Relaxed structures from a DFT study of these cases:
- the reaction Mg(CH3COO)2* + 2 H* (on O) → Mg vacancy holding 2 H + Mg(CH3COO)2(g) at a top Mg atom (originally bonded to 5 O) on bare MgO(100)
- the reaction Mg(CH3COO)* + CH3COOH(g) → Mg(CH3COO)2* + H* (on O) at a top Mg atom (originally bonded to 5 O) on bare MgO(100)
- a top Mg atom (originally bonded to 5 O) carrying 2 CH3COO (the surface has 2 H on its O atoms) on bare MgO(100)
- a top Mg atom (originally bonded to 5 O) carrying 1 CH3COO (the surface has 1 H on its O atoms) on bare MgO(100)
- the etch reaction MgO(s) + 2 CH3COOH(g) → Mg(CH3COO)2(g) + H2O(g) of bulk MgO (Fm-3m)
- the reaction Mg* + 2 CH3COOH(g) → Mg vacancy holding 2 H + Mg(CH3COO)2(g) at a top Mg atom (originally bonded to 5 O) on bare MgO(100)

They can include metastable forms and reference structures, such as a clean host or a free molecule. Learned potentials proposed many of the starting structures, and made any amorphous part.

A slab (2 C, 4 H, 48 Mg and 50 O atoms), relaxed in r2SCAN+rVV10 with the first 32 atoms held:
104
Lattice="11.8655 0 0 0 11.8655 0 0 0 25" pbc="T T F"
O 1.464 1.476 6
O 4.431 1.476 6
O 7.397 1.476 6
O 10.364 1.476 6
Mg 2.948 2.96 6.04
Mg 5.915 2.96 6.04
Mg 8.881 2.96 6.04
Mg 11.847 2.96 6.04
O 1.464 4.442 6
O 4.431 4.442 6
O 7.397 4.442 6
O 10.364 4.442 6
Mg 2.948 5.926 6.04
Mg 5.915 5.926 6.04
Mg 8.881 5.926 6.04
Mg 11.847 5.926 6.04
O 1.464 7.408 6
O 4.431 7.408 6
O 7.397 7.408 6
O 10.364 7.408 6
Mg 2.948 8.892 6.04
Mg 5.915 8.892 6.04
Mg 8.881 8.892 6.04
Mg 11.847 8.892 6.04
O 1.464 10.375 6
O 4.431 10.375 6
O 7.397 10.375 6
O 10.364 10.375 6
Mg 2.948 11.859 6.04
Mg 5.915 11.859 6.04
Mg 8.881 11.859 6.04
Mg 11.847 11.859 6.04
O 5.927 -0.001 8.137
Mg 1.464 1.477 8.114
Mg 4.436 1.487 8.138
Mg 7.398 1.497 8.095
Mg 10.358 1.488 8.135
O 2.946 2.958 8.118
O 11.846 2.96 8.119
Mg 1.466 4.445 8.118
Mg 4.435 4.44 8.125
Mg 7.395 4.43 8.145
Mg 10.363 4.444 8.122
O 2.944 5.93 8.113
O 5.911 5.93 8.112
O 8.887 5.932 8.111
O 11.85 5.929 8.115
Mg 1.466 7.407 8.114
Mg 4.429 7.404 8.116
Mg 7.397 7.403 8.112
Mg 10.367 7.406 8.115
O 2.946 8.891 8.116
O 5.913 8.895 8.117
O 8.881 8.895 8.116
O 11.849 8.891 8.115
Mg 1.465 10.374 8.117
Mg 4.421 10.368 8.111
Mg 7.395 10.37 8.12
Mg 10.374 10.367 8.107
O 2.948 11.855 8.117
O 8.868 11.863 8.131
O 11.844 11.856 8.117
O 5.923 2.944 8.153
O 8.874 2.947 8.154
O 1.459 1.476 10.234
O 4.417 1.459 10.232
O 10.359 1.464 10.23
Mg 2.935 2.961 10.201
Mg 11.861 2.962 10.2
O 1.464 4.443 10.234
O 4.398 4.47 10.219
O 7.407 4.473 10.195
O 10.398 4.474 10.232
Mg 2.945 5.928 10.197
Mg 5.916 5.93 10.193
Mg 8.88 5.942 10.186
Mg 11.854 5.931 10.198
O 1.465 7.411 10.237
O 4.431 7.412 10.234
O 7.398 7.414 10.232
O 10.365 7.414 10.234
Mg 2.944 8.885 10.198
Mg 5.914 8.872 10.195
Mg 8.88 8.874 10.194
Mg 11.851 8.887 10.196
O 1.463 10.375 10.237
O 4.416 10.356 10.235
O 7.397 10.365 10.242
O 10.376 10.358 10.231
Mg 5.838 11.79 10.196
Mg 8.949 11.783 10.178
Mg 2.932 11.861 10.198
Mg 11.857 11.862 10.197
O 7.373 1.343 10.315
Mg 5.826 3.039 10.377
Mg 8.971 3.064 10.352
H 7.559 1.642 11.233
O 8.409 2.712 12.343
O 6.197 2.998 12.411
C 7.339 3.094 12.922
H 8.114 4.562 14.249
C 7.481 3.674 14.304
H 6.513 3.933 14.725
H 7.997 2.961 14.948

A slab (2 C, 4 H, 48 Mg and 50 O atoms), relaxed in r2SCAN+rVV10 with the first 32 atoms held:
104
Lattice="11.8655 0 0 0 11.8655 0 0 0 25" pbc="T T F"
O 1.464 1.476 6
O 4.431 1.476 6
O 7.397 1.476 6
O 10.364 1.476 6
Mg 2.948 2.96 6.04
Mg 5.915 2.96 6.04
Mg 8.881 2.96 6.04
Mg 11.847 2.96 6.04
O 1.464 4.442 6
O 4.431 4.442 6
O 7.397 4.442 6
O 10.364 4.442 6
Mg 2.948 5.926 6.04
Mg 5.915 5.926 6.04
Mg 8.881 5.926 6.04
Mg 11.847 5.926 6.04
O 1.464 7.408 6
O 4.431 7.408 6
O 7.397 7.408 6
O 10.364 7.408 6
Mg 2.948 8.892 6.04
Mg 5.915 8.892 6.04
Mg 8.881 8.892 6.04
Mg 11.847 8.892 6.04
O 1.464 10.375 6
O 4.431 10.375 6
O 7.397 10.375 6
O 10.364 10.375 6
Mg 2.948 11.859 6.04
Mg 5.915 11.859 6.04
Mg 8.881 11.859 6.04
Mg 11.847 11.859 6.04
Mg 10.347 4.431 8.039
Mg 1.48 1.466 8.116
Mg 4.453 1.489 8.139
Mg 7.38 1.485 8.132
Mg 10.35 1.479 8.14
O 2.938 2.96 8.124
O 5.914 2.959 8.115
O 11.83 2.985 8.148
Mg 1.474 4.441 8.131
Mg 4.451 4.425 8.135
Mg 7.383 4.421 8.14
O 2.937 5.927 8.122
O 5.911 5.938 8.108
O 8.913 5.919 8.131
Mg 1.476 7.416 8.118
Mg 4.432 7.408 8.117
Mg 7.384 7.417 8.109
Mg 10.364 7.414 8.124
O 2.946 8.892 8.117
O 5.912 8.893 8.113
O 8.884 8.886 8.118
O 11.848 8.884 8.122
Mg 1.47 10.378 8.12
Mg 4.433 10.38 8.115
Mg 7.393 10.382 8.118
Mg 10.363 10.379 8.113
O 5.907 11.848 8.109
O 2.947 11.856 8.118
O 8.889 11.852 8.111
O 11.851 11.861 8.118
O 8.907 2.978 8.153
O 11.823 5.901 8.156
O 7.388 1.408 10.176
O 1.48 1.463 10.237
O 4.421 1.466 10.243
O 10.386 1.483 10.231
Mg 0.051 2.884 10.204
Mg 2.981 2.955 10.209
O 4.419 4.454 10.236
O 7.42 4.509 10.16
Mg 2.972 5.924 10.204
Mg 5.905 5.916 10.192
Mg 0.051 5.991 10.218
Mg 8.797 5.999 10.18
O 1.476 7.422 10.244
O 4.431 7.413 10.234
O 7.386 7.437 10.229
Mg 2.958 8.899 10.2
Mg 5.91 8.899 10.196
Mg 8.873 8.911 10.197
Mg 11.849 8.91 10.2
O 1.464 10.374 10.239
O 4.43 10.371 10.235
O 7.399 10.364 10.232
O 10.366 10.371 10.235
Mg 8.873 11.849 10.194
Mg 11.848 11.849 10.199
Mg 2.961 11.858 10.204
Mg 5.913 11.862 10.199
Mg 8.758 2.864 10.345
O 1.449 4.442 10.253
O 10.363 7.395 10.25
Mg 5.93 2.96 10.447
O 10.417 4.483 10.537
H 10.172 4.315 11.465
O 6.451 3.06 12.449
O 8.695 3.186 12.357
C 7.579 3.221 12.972
C 7.649 3.471 14.462
H 8.182 4.405 14.65
H 8.23 2.677 14.933
H 6.656 3.515 14.902

A slab (4 C, 8 H, 48 Mg and 52 O atoms), relaxed in r2SCAN+rVV10 with the first 32 atoms held:
112
Lattice="11.8655 0 0 0 11.8655 0 0 0 25" pbc="T T F"
O 1.464 1.476 6
O 4.431 1.476 6
O 7.397 1.476 6
O 10.364 1.476 6
Mg 2.948 2.96 6.04
Mg 5.915 2.96 6.04
Mg 8.881 2.96 6.04
Mg 11.847 2.96 6.04
O 1.464 4.442 6
O 4.431 4.442 6
O 7.397 4.442 6
O 10.364 4.442 6
Mg 2.948 5.926 6.04
Mg 5.915 5.926 6.04
Mg 8.881 5.926 6.04
Mg 11.847 5.926 6.04
O 1.464 7.408 6
O 4.431 7.408 6
O 7.397 7.408 6
O 10.364 7.408 6
Mg 2.948 8.892 6.04
Mg 5.915 8.892 6.04
Mg 8.881 8.892 6.04
Mg 11.847 8.892 6.04
O 1.464 10.375 6
O 4.431 10.375 6
O 7.397 10.375 6
O 10.364 10.375 6
Mg 2.948 11.859 6.04
Mg 5.915 11.859 6.04
Mg 8.881 11.859 6.04
Mg 11.847 11.859 6.04
Mg 7.395 4.433 8.05
Mg 1.476 1.454 8.116
Mg 7.367 1.515 8.121
Mg 10.36 1.471 8.12
O 5.946 2.98 8.081
O 11.832 2.966 8.104
Mg 1.462 4.447 8.107
Mg 10.361 4.437 8.114
O 2.954 5.917 8.136
O 5.911 5.919 8.138
O 8.872 5.923 8.118
O 11.84 5.934 8.109
Mg 1.466 7.412 8.116
Mg 4.417 7.408 8.112
Mg 7.391 7.407 8.113
Mg 10.375 7.416 8.103
O 2.945 8.885 8.117
O 5.917 8.884 8.121
O 8.88 8.885 8.119
O 11.848 8.888 8.115
Mg 1.481 10.39 8.132
Mg 4.405 10.389 8.125
Mg 7.397 10.374 8.114
Mg 10.377 10.368 8.106
O 11.836 11.845 8.107
O 2.954 11.86 8.131
O 5.934 11.858 8.134
O 8.869 11.862 8.139
Mg 4.454 1.508 8.193
O 2.944 2.968 8.156
O 8.868 2.956 8.169
Mg 4.456 4.392 8.175
H 6.749 3.766 10
O 10.381 1.447 10.225
O 1.393 1.482 10.175
Mg 2.745 2.948 10.241
Mg 11.826 2.954 10.17
O 1.41 4.462 10.214
O 7.386 4.47 10.207
O 10.355 4.472 10.217
Mg 2.913 5.935 10.217
Mg 11.847 5.932 10.187
Mg 5.852 5.98 10.191
Mg 8.935 5.972 10.167
O 1.458 7.409 10.241
O 4.42 7.414 10.239
O 10.366 7.414 10.231
Mg 2.942 8.902 10.201
Mg 5.906 8.884 10.196
Mg 8.883 8.878 10.193
Mg 11.859 8.894 10.197
O 4.435 10.336 10.238
O 7.405 10.344 10.242
O 10.376 10.347 10.236
O 1.454 10.361 10.236
Mg 5.86 11.777 10.167
Mg 8.96 11.772 10.196
Mg 0.003 11.853 10.189
O 7.497 1.33 10.319
O 4.466 1.413 10.251
Mg 9.019 2.95 10.346
O 7.401 7.369 10.252
Mg 2.929 -0.001 10.414
O 4.398 4.479 10.37
H 7.178 1.724 11.149
Mg 4.972 2.899 11.408
O 3.21 2.683 12.367
O 8.686 3.041 12.404
O 2.83 0.465 12.475
O 6.498 2.671 12.562
C 2.875 1.594 12.985
C 7.626 3.046 13.05
C 2.508 1.771 14.436
H 1.65 2.443 14.502
C 7.62 3.477 14.49
H 6.897 4.284 14.624
H 8.608 3.8 14.806
H 2.271 0.817 14.9
H 3.329 2.257 14.964
H 7.282 2.646 15.111

A slab (4 C, 8 H, 48 Mg and 52 O atoms), relaxed in r2SCAN+rVV10 with the first 32 atoms held:
112
Lattice="11.8655 0 0 0 11.8655 0 0 0 25" pbc="T T F"
O 1.464 1.476 6
O 4.431 1.476 6
O 7.397 1.476 6
O 10.364 1.476 6
Mg 2.948 2.96 6.04
Mg 5.915 2.96 6.04
Mg 8.881 2.96 6.04
Mg 11.847 2.96 6.04
O 1.464 4.442 6
O 4.431 4.442 6
O 7.397 4.442 6
O 10.364 4.442 6
Mg 2.948 5.926 6.04
Mg 5.915 5.926 6.04
Mg 8.881 5.926 6.04
Mg 11.847 5.926 6.04
O 1.464 7.408 6
O 4.431 7.408 6
O 7.397 7.408 6
O 10.364 7.408 6
Mg 2.948 8.892 6.04
Mg 5.915 8.892 6.04
Mg 8.881 8.892 6.04
Mg 11.847 8.892 6.04
O 1.464 10.375 6
O 4.431 10.375 6
O 7.397 10.375 6
O 10.364 10.375 6
Mg 2.948 11.859 6.04
Mg 5.915 11.859 6.04
Mg 8.881 11.859 6.04
Mg 11.847 11.859 6.04
O 2.959 0.002 8.133
Mg 1.481 1.485 8.131
Mg 4.47 1.517 8.13
Mg 7.354 1.503 8.13
Mg 10.365 1.474 8.118
O 5.917 2.946 8.061
O 11.847 2.961 8.121
Mg 1.475 4.444 8.122
Mg 10.36 4.45 8.114
O 2.939 5.933 8.11
O 5.924 5.938 8.114
O 8.871 5.913 8.136
O 11.842 5.927 8.117
Mg 1.46 7.407 8.107
Mg 4.421 7.414 8.094
Mg 7.406 7.408 8.1
Mg 10.362 7.401 8.116
O 2.937 8.895 8.106
O 5.916 8.896 8.107
O 8.89 8.887 8.11
O 11.845 8.886 8.113
Mg 1.459 10.367 8.103
Mg 4.433 10.38 8.119
Mg 7.398 10.378 8.12
Mg 10.372 10.364 8.103
O 8.882 11.861 8.128
O 11.85 11.854 8.117
O 5.912 0.004 8.179
O 2.958 2.952 8.169
O 8.87 2.959 8.151
Mg 4.465 4.407 8.156
Mg 7.347 4.405 8.164
Mg 5.897 6.041 10.144
O 1.465 1.464 10.238
O 10.384 1.47 10.242
Mg 8.94 3.002 10.193
Mg 11.854 2.955 10.198
O 10.368 4.447 10.241
O 1.441 4.468 10.245
O 4.417 4.552 10.2
Mg 8.875 5.939 10.221
Mg 11.843 5.928 10.196
Mg 2.941 5.962 10.177
O 1.459 7.414 10.234
O 4.423 7.441 10.208
O 7.397 7.421 10.218
O 10.362 7.405 10.242
Mg 2.946 8.88 10.185
Mg 5.911 8.884 10.185
Mg 8.882 8.871 10.189
Mg 11.848 8.881 10.194
O 4.404 10.337 10.213
O 7.429 10.332 10.218
O 1.448 10.355 10.229
O 10.387 10.353 10.233
Mg 2.876 11.777 10.18
Mg 8.967 11.773 10.182
Mg 11.857 11.86 10.193
O 4.376 1.349 10.329
O 7.564 1.363 10.255
Mg 2.889 3.035 10.32
Mg 5.92 11.703 10.333
O 7.391 4.478 10.375
H 7.2 1.656 11.121
H 4.39 1.554 11.275
Mg 5.797 3.618 11.267
O 3.607 2.959 12.334
O 5.889 0.114 12.411
O 6.578 2.226 12.495
O 5.013 4.562 12.954
C 6.159 1.149 13.053
C 3.912 3.974 13.053
H 1.987 4.765 13.451
C 2.873 4.471 14.021
C 6.024 1.175 14.547
H 3.24 5.315 14.599
H 2.565 3.659 14.681
H 5.495 0.297 14.908
H 5.519 2.091 14.851
H 7.023 1.204 14.988

A slab (2 H, 47 Mg and 48 O atoms), relaxed in r2SCAN+rVV10 with the first 32 atoms held:
97
Lattice="11.8655 0 0 0 11.8655 0 0 0 25" pbc="T T F"
O 1.464 1.476 6
O 4.431 1.476 6
O 7.397 1.476 6
O 10.364 1.476 6
Mg 2.948 2.96 6.04
Mg 5.915 2.96 6.04
Mg 8.881 2.96 6.04
Mg 11.847 2.96 6.04
O 1.464 4.442 6
O 4.431 4.442 6
O 7.397 4.442 6
O 10.364 4.442 6
Mg 2.948 5.926 6.04
Mg 5.915 5.926 6.04
Mg 8.881 5.926 6.04
Mg 11.847 5.926 6.04
O 1.464 7.408 6
O 4.431 7.408 6
O 7.397 7.408 6
O 10.364 7.408 6
Mg 2.948 8.892 6.04
Mg 5.915 8.892 6.04
Mg 8.881 8.892 6.04
Mg 11.847 8.892 6.04
O 1.464 10.375 6
O 4.431 10.375 6
O 7.397 10.375 6
O 10.364 10.375 6
Mg 2.948 11.859 6.04
Mg 5.915 11.859 6.04
Mg 8.881 11.859 6.04
Mg 11.847 11.859 6.04
O 5.914 2.959 8.048
O 2.967 0.012 8.142
Mg 1.479 1.485 8.125
Mg 4.474 1.519 8.098
Mg 10.367 1.463 8.11
O 2.949 2.962 8.14
O 8.88 2.956 8.14
O 11.847 2.959 8.121
Mg 7.354 4.399 8.097
Mg 10.35 4.434 8.125
Mg 1.461 4.455 8.11
O 2.929 5.945 8.115
O 5.911 5.925 8.14
O 8.861 5.907 8.142
O 11.83 5.928 8.121
Mg 1.459 7.414 8.114
Mg 4.418 7.412 8.11
Mg 7.388 7.395 8.125
Mg 10.361 7.406 8.112
O 2.945 8.908 8.121
O 5.914 8.892 8.121
O 8.883 8.875 8.12
O 11.847 8.892 8.118
Mg 1.467 10.377 8.112
Mg 4.44 10.389 8.125
Mg 7.41 10.372 8.11
Mg 10.369 10.37 8.114
O 8.9 11.839 8.114
O 5.918 11.859 8.14
O 11.864 11.856 8.12
Mg 7.367 1.507 8.18
Mg 4.462 4.412 8.18
O 10.417 1.458 10.235
Mg 8.911 2.854 10.203
Mg 11.848 2.958 10.197
Mg 2.917 3.064 10.203
O 1.412 4.46 10.235
Mg 11.834 5.925 10.197
Mg 2.91 5.965 10.199
Mg 5.811 5.957 10.203
Mg 8.912 5.957 10.204
O 1.449 7.425 10.241
O 10.362 7.407 10.243
O 4.413 7.462 10.235
Mg 2.948 8.905 10.197
Mg 5.914 8.892 10.197
Mg 8.88 8.879 10.197
Mg 11.847 8.891 10.198
O 7.415 10.322 10.235
O 1.466 10.377 10.243
O 10.38 10.359 10.241
Mg 2.917 11.827 10.204
Mg 6.02 11.827 10.203
Mg 8.92 11.82 10.198
Mg 11.861 11.858 10.197
O 7.502 1.371 10.267
O 1.502 1.485 10.253
O 4.411 1.457 10.283
O 10.326 4.433 10.254
O 4.327 4.547 10.267
O 7.416 4.462 10.284
O 7.388 7.371 10.254
O 4.441 10.413 10.254
H 5.073 2.117 10.538
H 6.754 3.802 10.537

A slab (2 H, 47 Mg and 48 O atoms), relaxed in r2SCAN+rVV10 with the first 32 atoms held:
97
Lattice="11.8655 0 0 0 11.8655 0 0 0 25" pbc="T T F"
O 1.464 1.476 6
O 4.431 1.476 6
O 7.397 1.476 6
O 10.364 1.476 6
Mg 2.948 2.96 6.04
Mg 5.915 2.96 6.04
Mg 8.881 2.96 6.04
Mg 11.847 2.96 6.04
O 1.464 4.442 6
O 4.431 4.442 6
O 7.397 4.442 6
O 10.364 4.442 6
Mg 2.948 5.926 6.04
Mg 5.915 5.926 6.04
Mg 8.881 5.926 6.04
Mg 11.847 5.926 6.04
O 1.464 7.408 6
O 4.431 7.408 6
O 7.397 7.408 6
O 10.364 7.408 6
Mg 2.948 8.892 6.04
Mg 5.915 8.892 6.04
Mg 8.881 8.892 6.04
Mg 11.847 8.892 6.04
O 1.464 10.375 6
O 4.431 10.375 6
O 7.397 10.375 6
O 10.364 10.375 6
Mg 2.948 11.859 6.04
Mg 5.915 11.859 6.04
Mg 8.881 11.859 6.04
Mg 11.847 11.859 6.04
O 5.914 2.99 8.047
O 5.915 0.012 8.148
Mg 1.465 1.455 8.105
Mg 10.364 1.455 8.105
O 2.941 2.972 8.136
O 8.887 2.972 8.137
O 11.847 2.961 8.117
Mg 1.469 4.434 8.116
Mg 4.463 4.405 8.094
Mg 7.366 4.405 8.093
Mg 10.36 4.434 8.116
O 2.959 5.912 8.144
O 5.915 5.927 8.145
O 8.869 5.913 8.144
O 11.847 5.92 8.127
Mg 1.461 7.412 8.114
Mg 4.426 7.42 8.116
Mg 7.402 7.42 8.115
Mg 10.367 7.413 8.114
O 2.945 8.882 8.122
O 5.914 8.89 8.128
O 8.883 8.881 8.122
O 11.847 8.882 8.117
Mg 1.467 10.372 8.112
Mg 4.437 10.404 8.135
Mg 7.392 10.403 8.135
Mg 10.361 10.373 8.112
O 2.935 11.848 8.112
O 8.894 11.848 8.112
O 11.847 11.844 8.108
Mg 4.466 1.519 8.183
Mg 7.362 1.519 8.184
O 1.415 1.452 10.225
O 10.414 1.453 10.225
Mg 2.863 2.849 10.191
Mg 8.966 2.848 10.191
Mg 11.847 2.937 10.19
Mg 11.847 5.916 10.2
Mg 2.884 5.964 10.201
Mg 5.915 6.035 10.182
Mg 8.944 5.964 10.202
O 1.454 7.405 10.244
O 10.375 7.405 10.245
Mg 2.948 8.905 10.2
Mg 8.879 8.905 10.2
Mg 11.847 8.893 10.198
Mg 5.914 8.96 10.205
O 1.456 10.358 10.238
O 4.421 10.363 10.247
O 7.407 10.363 10.247
O 10.372 10.358 10.238
Mg 2.938 11.831 10.202
Mg 8.892 11.831 10.202
Mg 11.848 11.842 10.19
Mg 5.915 0.17 10.253
O 4.294 1.438 10.261
O 7.535 1.438 10.262
O 1.475 4.431 10.255
O 10.354 4.431 10.254
O 4.426 4.502 10.299
O 7.404 4.506 10.301
O 4.416 7.394 10.251
O 7.412 7.395 10.252
H 4.894 3.684 10.534
H 6.936 3.69 10.546

A molecule (4 C, 6 H, 1 Mg and 4 O atoms), relaxed in r2SCAN+rVV10:
15
pbc="F F F"
Mg -0.004 -0.017 -0.009
O 0.003 -0.009 1.985
C 0.53 -1.167 1.916
C 0.898 -1.895 3.168
O 0.759 -1.687 0.776
H 1.831 -1.472 3.546
H 0.138 -1.735 3.93
H 1.046 -2.953 2.973
O 0.618 1.27 -1.403
C -0.531 1.135 -1.934
C -0.892 1.896 -3.169
O -1.387 0.359 -1.396
H -1.552 2.717 -2.883
H -0.007 2.302 -3.649
H -1.45 1.256 -3.85

A slab (2 H, 47 Mg and 48 O atoms), relaxed in r2SCAN+rVV10 with the first 32 atoms held:
97
Lattice="11.8655 0 0 0 11.8655 0 0 0 25" pbc="T T F"
O 1.464 1.476 6
O 4.431 1.476 6
O 7.397 1.476 6
O 10.364 1.476 6
Mg 2.948 2.96 6.04
Mg 5.915 2.96 6.04
Mg 8.881 2.96 6.04
Mg 11.847 2.96 6.04
O 1.464 4.442 6
O 4.431 4.442 6
O 7.397 4.442 6
O 10.364 4.442 6
Mg 2.948 5.926 6.04
Mg 5.915 5.926 6.04
Mg 8.881 5.926 6.04
Mg 11.847 5.926 6.04
O 1.464 7.408 6
O 4.431 7.408 6
O 7.397 7.408 6
O 10.364 7.408 6
Mg 2.948 8.892 6.04
Mg 5.915 8.892 6.04
Mg 8.881 8.892 6.04
Mg 11.847 8.892 6.04
O 1.464 10.375 6
O 4.431 10.375 6
O 7.397 10.375 6
O 10.364 10.375 6
Mg 2.948 11.859 6.04
Mg 5.915 11.859 6.04
Mg 8.881 11.859 6.04
Mg 11.847 11.859 6.04
O 5.914 2.959 8.048
O 2.967 0.012 8.142
Mg 1.479 1.485 8.124
Mg 4.474 1.519 8.098
Mg 10.367 1.463 8.11
O 2.949 2.962 8.14
O 8.88 2.956 8.14
O 11.847 2.959 8.121
Mg 7.354 4.399 8.097
Mg 10.35 4.434 8.125
Mg 1.461 4.455 8.11
O 2.929 5.945 8.115
O 5.911 5.925 8.14
O 8.861 5.907 8.142
O 11.83 5.928 8.121
Mg 1.459 7.414 8.114
Mg 4.418 7.412 8.11
Mg 7.388 7.395 8.125
Mg 10.361 7.406 8.112
O 2.945 8.908 8.121
O 5.914 8.892 8.121
O 8.883 8.875 8.12
O 11.847 8.892 8.118
Mg 1.467 10.377 8.112
Mg 4.44 10.389 8.125
Mg 7.41 10.372 8.11
Mg 10.369 10.37 8.114
O 8.9 11.839 8.114
O 5.918 11.859 8.14
O 11.864 11.856 8.12
Mg 7.367 1.507 8.18
Mg 4.462 4.412 8.18
O 10.417 1.458 10.235
Mg 8.912 2.854 10.203
Mg 11.848 2.958 10.196
Mg 2.917 3.064 10.203
O 1.412 4.46 10.235
Mg 11.834 5.925 10.197
Mg 2.91 5.965 10.199
Mg 5.811 5.956 10.203
Mg 8.912 5.957 10.204
O 1.449 7.425 10.241
O 10.362 7.407 10.243
O 4.413 7.461 10.235
Mg 2.948 8.905 10.197
Mg 5.914 8.892 10.197
Mg 8.88 8.879 10.197
Mg 11.847 8.891 10.198
O 7.415 10.322 10.235
O 1.467 10.377 10.243
O 10.38 10.359 10.241
Mg 2.917 11.827 10.204
Mg 6.02 11.827 10.203
Mg 8.92 11.82 10.198
Mg 11.861 11.858 10.197
O 7.503 1.371 10.267
O 1.502 1.485 10.253
O 4.411 1.457 10.283
O 10.326 4.433 10.253
O 4.326 4.547 10.267
O 7.416 4.462 10.284
O 7.388 7.371 10.254
O 4.441 10.413 10.254
H 5.072 2.118 10.538
H 6.756 3.801 10.537

A slab (2 H, 47 Mg and 48 O atoms), relaxed in r2SCAN+rVV10 with the first 32 atoms held:
97
Lattice="11.8655 0 0 0 11.8655 0 0 0 25" pbc="T T F"
O 1.464 1.476 6
O 4.431 1.476 6
O 7.397 1.476 6
O 10.364 1.476 6
Mg 2.948 2.96 6.04
Mg 5.915 2.96 6.04
Mg 8.881 2.96 6.04
Mg 11.847 2.96 6.04
O 1.464 4.442 6
O 4.431 4.442 6
O 7.397 4.442 6
O 10.364 4.442 6
Mg 2.948 5.926 6.04
Mg 5.915 5.926 6.04
Mg 8.881 5.926 6.04
Mg 11.847 5.926 6.04
O 1.464 7.408 6
O 4.431 7.408 6
O 7.397 7.408 6
O 10.364 7.408 6
Mg 2.948 8.892 6.04
Mg 5.915 8.892 6.04
Mg 8.881 8.892 6.04
Mg 11.847 8.892 6.04
O 1.464 10.375 6
O 4.431 10.375 6
O 7.397 10.375 6
O 10.364 10.375 6
Mg 2.948 11.859 6.04
Mg 5.915 11.859 6.04
Mg 8.881 11.859 6.04
Mg 11.847 11.859 6.04
O 5.914 2.99 8.047
O 5.915 0.012 8.148
Mg 1.465 1.454 8.105
Mg 10.364 1.455 8.105
O 2.942 2.972 8.137
O 8.887 2.972 8.137
O 11.847 2.961 8.117
Mg 1.469 4.434 8.116
Mg 4.463 4.405 8.094
Mg 7.366 4.405 8.093
Mg 10.36 4.434 8.116
O 2.959 5.912 8.144
O 5.915 5.927 8.145
O 8.869 5.913 8.144
O 11.847 5.92 8.127
Mg 1.461 7.412 8.114
Mg 4.426 7.42 8.116
Mg 7.402 7.42 8.115
Mg 10.367 7.413 8.114
O 2.945 8.882 8.122
O 5.914 8.89 8.128
O 8.883 8.881 8.122
O 11.847 8.882 8.117
Mg 1.467 10.372 8.112
Mg 4.437 10.404 8.135
Mg 7.392 10.403 8.136
Mg 10.361 10.373 8.112
O 2.935 11.848 8.112
O 8.894 11.848 8.112
O 11.847 11.844 8.108
Mg 4.466 1.519 8.183
Mg 7.362 1.519 8.184
O 1.415 1.452 10.225
O 10.414 1.453 10.225
Mg 2.863 2.849 10.191
Mg 8.966 2.848 10.191
Mg 11.848 2.937 10.19
Mg 11.847 5.916 10.2
Mg 2.884 5.964 10.201
Mg 5.915 6.035 10.183
Mg 8.944 5.964 10.202
O 1.454 7.405 10.244
O 10.375 7.405 10.245
Mg 2.948 8.905 10.2
Mg 8.879 8.905 10.2
Mg 11.847 8.893 10.198
Mg 5.914 8.96 10.205
O 1.456 10.359 10.238
O 4.421 10.363 10.247
O 7.407 10.363 10.247
O 10.372 10.358 10.238
Mg 2.938 11.83 10.202
Mg 8.892 11.831 10.202
Mg 11.848 11.842 10.19
Mg 5.915 0.17 10.253
O 4.294 1.438 10.261
O 7.535 1.438 10.262
O 1.475 4.431 10.255
O 10.354 4.431 10.254
O 4.426 4.503 10.298
O 7.404 4.505 10.301
O 4.416 7.394 10.251
O 7.412 7.395 10.252
H 4.894 3.684 10.535
H 6.936 3.69 10.545
